Relaxed surfaces of Nb11Ga39O4Mg2 (Cmmm)

Miller indices refer to the conventional cell with roughly a = 117.4 Å, b = 3.8 Å, c = 3.8 Å. A slab's termination, or an adsorbate's site, needn't be the most stable one. Unless it was free, the lattice is the bulk crystal's, which may come from another functional.

A (100) slab (39 Ga, 2 Mg, 11 Nb and 4 O atoms), relaxed in r2SCAN with the first 48 atoms held:
56
Lattice="3.8067 0 0 0 3.851 0 0 0 71.4877" pbc="T T F"
Ga 1.903 0 11.878
Ga 0 1.926 11.874
Nb 0 0 14.058
Ga 1.903 1.926 14.058
Ga 1.903 0 16.239
Ga 0 1.926 16.242
Nb 1.903 1.926 18.416
Ga 0 0 18.459
Ga 0 1.926 20.56
Ga 1.903 0 20.726
Ga 0 0 22.899
Ga 1.903 1.926 23.11
Ga 1.903 0 25.169
Nb 0 1.926 25.272
Ga 0 0 27.418
Ga 1.903 1.926 27.421
Nb 1.903 0 29.633
Ga 0 1.926 29.556
Ga 0 0 31.77
Ga 1.903 1.926 31.774
Ga 1.903 0 33.904
Nb 0 1.926 33.99
Ga 0 0 36.115
Ga 1.903 1.926 36.116
Ga 0 1.926 38.308
Nb 1.903 0 38.365
Ga 0 0 40.277
Ga 1.903 1.926 40.464
O 0 0 42.035
O 1.903 1.926 42.292
Mg 1.903 0 42.637
Mg 1.903 1.926 44.359
O 1.903 0 44.705
O 0 1.926 44.962
Ga 1.903 0 46.533
Ga 0 1.926 46.719
Nb 1.903 1.926 48.632
Ga 0 0 48.688
Ga 1.903 0 50.881
Ga 0 1.926 50.882
Nb 0 0 53.006
Ga 1.903 1.926 53.093
Ga 1.903 0 55.223
Ga 0 1.926 55.227
Ga 0 0 57.441
Nb 1.903 1.926 57.363
Ga 1.903 0 59.575
Ga 0 1.926 59.579
Ga 1.903 0 7.454
Ga 0 1.926 7.457
Ga 0 0 9.57
Nb 1.903 1.926 9.739
Nb 0 0 61.693
Ga 1.903 1.926 61.903
Ga 1.903 0 64
Ga 0 1.926 64.007
